Relaxed structures: Fm-3m GeTe(111) on P21/c CaTiSiO5(100)

4 cells of GeTe(111) on 1 of CaTiSiO5(100), with [1-21] along [001]; the film is strained by +3.5% and −3.7% in the plane and +0.4% along its normal. The learned potential PET-MAD placed the film on the substrate, for up to three pairs of terminations. DFT then relaxed up to 6 Å on each side of the interface, with the rest of the substrate held and the rest of the film rigid, and the same atoms of each slab alone.

The interface (16 Ca, 28 Ge, 80 O, 16 Si, 28 Te and 16 Ti atoms), relaxed in r2SCAN+rVV10:
184
Lattice="7.0119 0 0 0 8.7017 0 0 0 61.44" pbc="T T F"
O 5.903 5.907 6.627
O 2.403 7.143 6.624
O 4.569 0.252 7.067
O 1.061 4.1 7.067
O 6.87 1.618 7.171
O 3.364 2.733 7.171
Ca 3.505 5.179 7.342
Ca 7.008 7.874 7.343
Si 6.732 4.934 7.577
Si 3.228 8.118 7.576
Ti 5.02 1.986 7.684
Ti 1.514 2.365 7.683
O 2.146 0.518 8.176
O 5.651 3.833 8.18
O 0.361 5.928 8.734
O 3.869 7.129 8.737
O 4.829 1.597 9.478
O 1.324 2.753 9.478
O 3.18 4.66 9.902
O 6.685 8.393 9.901
Ti 0.22 6.543 10.524
Ti 3.726 6.509 10.525
Si 5.491 0.556 10.591
Ca 1.98 0.671 10.578
Ca 5.484 3.678 10.577
Si 1.985 3.796 10.591
O 5.454 5.911 10.607
O 1.948 7.141 10.605
O 0.764 4.679 11.188
O 4.27 8.374 11.191
O 6.109 1.603 11.671
O 2.603 2.748 11.671
O 3.489 5.954 12.447
O 6.995 7.099 12.447
O 1.835 0.334 12.937
O 5.341 4.017 12.937
O 4.139 1.556 13.563
Ti 2.381 2.18 13.56
Ti 5.887 2.171 13.56
O 0.633 2.795 13.563
Si 4.143 4.946 13.555
Ca 0.621 5.055 13.56
Ca 4.127 7.998 13.56
Si 0.637 8.107 13.555
O 6.449 0.331 14.175
O 2.943 4.02 14.175
O 4.803 5.953 14.661
O 1.297 7.1 14.661
O 2.174 1.602 15.452
O 5.68 2.749 15.452
O 0.528 4.681 15.937
O 4.035 8.371 15.937
O 2.838 5.907 16.55
O 6.344 7.146 16.55
Si 2.835 0.595 16.557
Ca 6.356 0.704 16.552
Ca 2.85 3.647 16.552
Si 6.34 3.756 16.557
Ti 1.09 6.522 16.553
Ti 4.596 6.531 16.553
O 5.142 4.685 17.176
O 1.636 8.368 17.176
O 3.488 1.603 17.665
O 6.994 2.748 17.665
O 0.868 5.954 18.441
O 4.374 7.099 18.441
O 6.226 0.334 18.931
O 2.72 4.017 18.931
Si 1.522 4.946 19.549
Si 5.028 8.107 19.549
O 1.519 1.556 19.557
Ti 3.267 2.171 19.554
Ti 6.772 2.18 19.554
O 5.025 2.795 19.557
Ca 5.012 5.055 19.554
Ca 1.506 7.998 19.554
O 3.828 0.331 20.169
O 0.322 4.02 20.169
O 2.182 5.953 20.655
O 5.688 7.1 20.655
O 6.566 1.602 21.446
O 3.06 2.749 21.446
O 4.92 4.681 21.931
O 1.414 8.371 21.931
Ca 3.736 0.704 22.547
Ca 0.23 3.647 22.547
O 0.217 5.907 22.544
Ti 1.975 6.531 22.547
Ti 5.481 6.522 22.547
O 3.723 7.146 22.544
Si 0.214 0.595 22.552
Si 3.72 3.756 22.552
O 2.521 4.685 23.17
O 6.027 8.368 23.17
O 0.868 1.603 23.66
O 4.374 2.748 23.66
O 5.255 5.952 24.444
O 1.732 7.095 24.44
O 3.591 0.333 24.911
O 0.091 4.034 24.961
O 5.915 1.536 25.491
Ca 2.396 5.022 25.505
Si 2.381 8.134 25.512
Ti 0.636 2.163 25.58
Ti 4.166 2.189 25.554
O 2.409 2.775 25.551
Si 5.88 4.937 25.563
Ca 5.899 8.001 25.573
O 1.201 0.301 26.221
O 4.672 4.032 26.194
O 3.073 7.095 26.604
O 6.467 5.976 26.692
O 4.051 1.588 27.393
O 0.43 2.708 27.396
O 2.187 4.817 27.856
O 5.798 8.27 28.033
Ti 2.835 6.675 28.4
Si 4.621 0.576 28.545
Si 1.098 3.74 28.491
Ti 6.332 6.347 28.594
Ca 1.095 0.733 28.716
Ca 4.167 3.591 28.671
O 4.448 5.907 28.895
O 1.067 7.045 28.889
O 6.807 4.589 29.04
O 3.296 8.436 29.011
O 1.965 2.786 29.437
O 5.254 1.604 29.633
Ge 6.063 2.416 31.207
Ge 6.119 6.948 31.335
Te 0.437 0.339 32.362
Te 3.762 7.011 32.54
Te 3.732 2.684 32.578
Te 0.389 4.982 32.628
Ge 4.796 0.48 34.135
Ge 4.886 4.787 34.09
Ge 1.266 6.837 34.467
Ge 1.409 2.65 34.606
Te 2.592 0.556 36.033
Te 2.554 4.849 36.041
Te 6.046 2.702 36.063
Te 6.028 7.047 36.105
Ge 0.091 0.496 37.77
Ge 3.597 2.671 37.77
Ge 0.091 4.846 37.77
Ge 3.597 7.022 37.77
Te 4.765 0.496 39.493
Te 1.259 2.671 39.493
Te 4.765 4.846 39.493
Te 1.259 7.022 39.493
Ge 2.428 0.496 41.216
Ge 5.934 2.671 41.216
Ge 2.428 4.846 41.216
Ge 5.934 7.022 41.216
Te 0.091 0.496 42.938
Te 3.597 2.671 42.938
Te 0.091 4.846 42.938
Te 3.597 7.022 42.938
Ge 4.765 0.496 44.661
Ge 1.259 2.671 44.661
Ge 4.765 4.846 44.661
Ge 1.259 7.022 44.661
Te 2.428 0.496 46.384
Te 5.934 2.671 46.384
Te 2.428 4.846 46.384
Te 5.934 7.022 46.384
Ge 0.091 0.496 48.107
Ge 3.597 2.671 48.107
Ge 0.091 4.846 48.107
Ge 3.597 7.022 48.107
Te 1.14 2.675 49.804
Te 1.14 7.026 49.804
Te 4.638 0.5 49.854
Te 4.638 4.851 49.854
Ge 5.863 2.662 51.327
Ge 5.863 7.013 51.327
Ge 2.328 0.507 51.855
Ge 2.328 4.858 51.855
Te 6.824 0.513 53.349
Te 6.824 4.864 53.349
Te 3.369 2.679 53.387
Te 3.369 7.03 53.387
Ge 1.002 2.684 54.717
Ge 1.002 7.035 54.717

The strained slab of Fm-3m GeTe(111) alone (28 Ge and 28 Te atoms), relaxed in r2SCAN+rVV10:
56
Lattice="7.0119 0 0 0 8.7017 0 0 0 38.4" pbc="T T F"
Ge 0.477 2.665 7.526
Ge 0.478 7.016 7.526
Te 1.698 0.497 8.836
Te 5.117 2.663 8.793
Te 1.698 4.848 8.836
Te 5.117 7.013 8.794
Ge 6.178 0.489 10.33
Ge 6.178 4.839 10.33
Ge 2.672 2.638 10.833
Ge 2.672 6.989 10.832
Te 3.902 0.485 12.299
Te 0.332 2.658 12.309
Te 3.902 4.837 12.299
Te 0.332 7.009 12.308
Ge 1.403 0.479 14.031
Ge 4.909 2.654 14.031
Ge 1.403 4.83 14.031
Ge 4.909 7.005 14.031
Te 6.078 0.479 15.754
Te 2.572 2.654 15.754
Te 6.078 4.83 15.754
Te 2.572 7.005 15.754
Ge 3.741 0.479 17.477
Ge 0.235 2.654 17.477
Ge 3.741 4.83 17.477
Ge 0.235 7.005 17.477
Te 1.403 0.479 19.2
Te 4.909 2.654 19.2
Te 1.403 4.83 19.2
Te 4.909 7.005 19.2
Ge 6.078 0.479 20.922
Ge 2.572 2.654 20.922
Ge 6.078 4.83 20.922
Ge 2.572 7.005 20.922
Te 3.741 0.479 22.645
Te 0.235 2.654 22.645
Te 3.741 4.83 22.645
Te 0.235 7.005 22.645
Ge 1.403 0.479 24.368
Ge 4.909 2.654 24.368
Ge 1.403 4.83 24.368
Ge 4.909 7.005 24.368
Te 5.951 0.483 26.115
Te 2.453 2.658 26.065
Te 5.951 4.834 26.115
Te 2.453 7.009 26.065
Ge 0.164 2.646 27.588
Ge 0.164 6.996 27.588
Ge 3.641 0.491 28.116
Ge 3.641 4.841 28.116
Te 1.125 0.497 29.611
Te 4.682 2.662 29.648
Te 1.125 4.848 29.611
Te 4.682 7.013 29.648
Ge 2.315 2.667 30.978
Ge 2.315 7.018 30.978

The interface (16 Ca, 28 Ge, 80 O, 16 Si, 28 Te and 16 Ti atoms), relaxed in r2SCAN+rVV10:
184
Lattice="7.0119 0 0 0 8.7017 0 0 0 61.44" pbc="T T F"
O 0.198 1.559 6.627
O 3.708 2.79 6.626
O 5.873 4.604 7.063
O 2.366 8.45 7.065
O 1.165 5.968 7.166
O 4.672 7.085 7.167
Ca 4.821 0.829 7.341
Ca 1.313 3.523 7.341
Si 1.027 0.584 7.577
Si 4.535 3.767 7.576
Ti 6.33 6.336 7.678
Ti 2.823 6.716 7.678
O 3.45 4.867 8.174
O 6.955 8.186 8.178
O 1.668 1.575 8.735
O 5.175 2.78 8.737
O 6.137 5.946 9.472
O 2.632 7.106 9.472
O 4.487 0.313 9.897
O 0.981 4.038 9.896
Ti 1.521 2.189 10.524
Ti 5.027 2.162 10.525
O 6.761 1.561 10.61
O 3.255 2.789 10.608
Si 6.801 4.906 10.584
Ca 3.282 5.022 10.576
Ca 6.786 8.029 10.576
Si 3.295 8.146 10.584
O 2.074 0.327 11.184
O 5.58 4.024 11.186
O 0.412 5.953 11.661
O 3.918 7.1 11.661
O 4.795 1.602 12.452
O 1.289 2.749 12.452
O 3.149 4.681 12.938
O 6.655 8.371 12.938
O 5.459 5.907 13.55
O 1.953 7.146 13.55
Si 5.455 0.595 13.558
Ca 1.965 0.704 13.553
Ca 5.471 3.647 13.553
Si 1.949 3.756 13.558
Ti 0.205 6.531 13.553
Ti 3.711 6.522 13.553
O 0.751 4.685 14.176
O 4.257 8.368 14.176
O 6.109 1.603 14.666
O 2.603 2.748 14.666
O 3.489 5.954 15.441
O 6.995 7.099 15.441
O 1.835 0.334 15.931
O 5.341 4.017 15.931
Si 4.143 4.946 16.549
Si 0.637 8.107 16.549
O 4.139 1.556 16.557
Ti 2.381 2.18 16.554
Ti 5.887 2.171 16.554
O 0.633 2.795 16.557
Ca 0.621 5.055 16.555
Ca 4.127 7.998 16.555
O 6.449 0.331 17.17
O 2.943 4.02 17.17
O 4.803 5.953 17.655
O 1.297 7.1 17.655
O 2.174 1.602 18.446
O 5.68 2.749 18.446
O 0.528 4.681 18.932
O 4.035 8.371 18.932
Ca 6.356 0.704 19.547
Ca 2.85 3.647 19.547
O 2.838 5.907 19.544
Ti 1.09 6.522 19.547
Ti 4.596 6.531 19.547
O 6.344 7.146 19.544
Si 2.835 0.595 19.552
Si 6.34 3.756 19.552
O 5.142 4.685 20.17
O 1.636 8.368 20.17
O 3.488 1.603 20.66
O 6.994 2.748 20.66
O 0.868 5.954 21.436
O 4.374 7.099 21.436
O 6.226 0.334 21.925
O 2.72 4.017 21.925
Ti 3.267 2.171 22.548
Ti 6.772 2.18 22.548
Si 1.522 4.946 22.544
Ca 5.012 5.055 22.549
Ca 1.506 7.998 22.549
Si 5.028 8.107 22.544
O 1.519 1.556 22.551
O 5.025 2.795 22.551
O 3.828 0.331 23.164
O 0.322 4.02 23.164
O 2.182 5.953 23.649
O 5.688 7.1 23.649
O 6.559 1.601 24.446
O 3.038 2.744 24.443
O 4.901 4.684 24.91
O 1.4 8.386 24.959
Ca 3.712 0.672 25.499
Si 3.691 3.783 25.511
O 0.216 5.888 25.482
Ti 5.481 6.539 25.547
O 3.722 7.126 25.542
Si 0.178 0.587 25.562
Ca 0.201 3.651 25.568
Ti 1.95 6.515 25.574
O 2.512 4.654 26.219
O 5.983 8.381 26.192
O 4.385 2.745 26.602
O 0.765 1.626 26.691
O 5.365 5.939 27.388
O 1.742 7.059 27.39
O 3.499 0.467 27.852
O 0.098 3.919 28.03
Ti 4.146 2.325 28.398
Si 5.932 4.928 28.54
Si 2.41 8.091 28.486
Ti 0.631 1.996 28.592
Ca 2.406 5.084 28.711
Ca 5.478 7.942 28.665
O 5.76 1.557 28.893
O 2.379 2.694 28.887
O 1.107 0.238 29.035
O 4.607 4.086 29.007
O 3.276 7.137 29.433
O 6.565 5.956 29.629
Ge 0.363 6.77 31.201
Ge 0.419 2.6 31.332
Te 1.75 4.694 32.358
Te 5.074 2.666 32.538
Te 1.702 0.634 32.625
Te 5.045 7.039 32.575
Ge 6.199 0.441 34.087
Ge 6.109 4.836 34.132
Ge 2.58 2.491 34.463
Ge 2.723 7.006 34.603
Te 3.867 0.503 36.038
Te 3.905 4.912 36.03
Te 0.33 2.702 36.102
Te 0.348 7.058 36.06
Ge 1.404 0.501 37.766
Ge 4.91 2.676 37.766
Ge 1.404 4.851 37.766
Ge 4.91 7.027 37.766
Te 6.079 0.501 39.489
Te 2.573 2.676 39.489
Te 6.079 4.851 39.489
Te 2.573 7.027 39.489
Ge 3.742 0.501 41.212
Ge 0.236 2.676 41.212
Ge 3.742 4.851 41.212
Ge 0.236 7.027 41.212
Te 1.404 0.501 42.935
Te 4.91 2.676 42.935
Te 1.404 4.851 42.935
Te 4.91 7.027 42.935
Ge 6.079 0.501 44.658
Ge 2.573 2.676 44.658
Ge 6.079 4.851 44.658
Ge 2.573 7.027 44.658
Te 3.742 0.501 46.38
Te 0.236 2.676 46.38
Te 3.742 4.851 46.38
Te 0.236 7.027 46.38
Ge 1.404 0.501 48.103
Ge 4.91 2.676 48.103
Ge 1.404 4.851 48.103
Ge 4.91 7.027 48.103
Te 2.454 2.68 49.801
Te 2.454 7.031 49.801
Te 5.952 0.505 49.851
Te 5.952 4.856 49.851
Ge 0.165 2.667 51.324
Ge 0.165 7.018 51.324
Ge 3.642 0.512 51.852
Ge 3.642 4.863 51.852
Te 1.125 0.518 53.346
Te 1.125 4.869 53.346
Te 4.683 2.684 53.384
Te 4.683 7.035 53.384
Ge 2.316 2.689 54.714
Ge 2.316 7.04 54.714
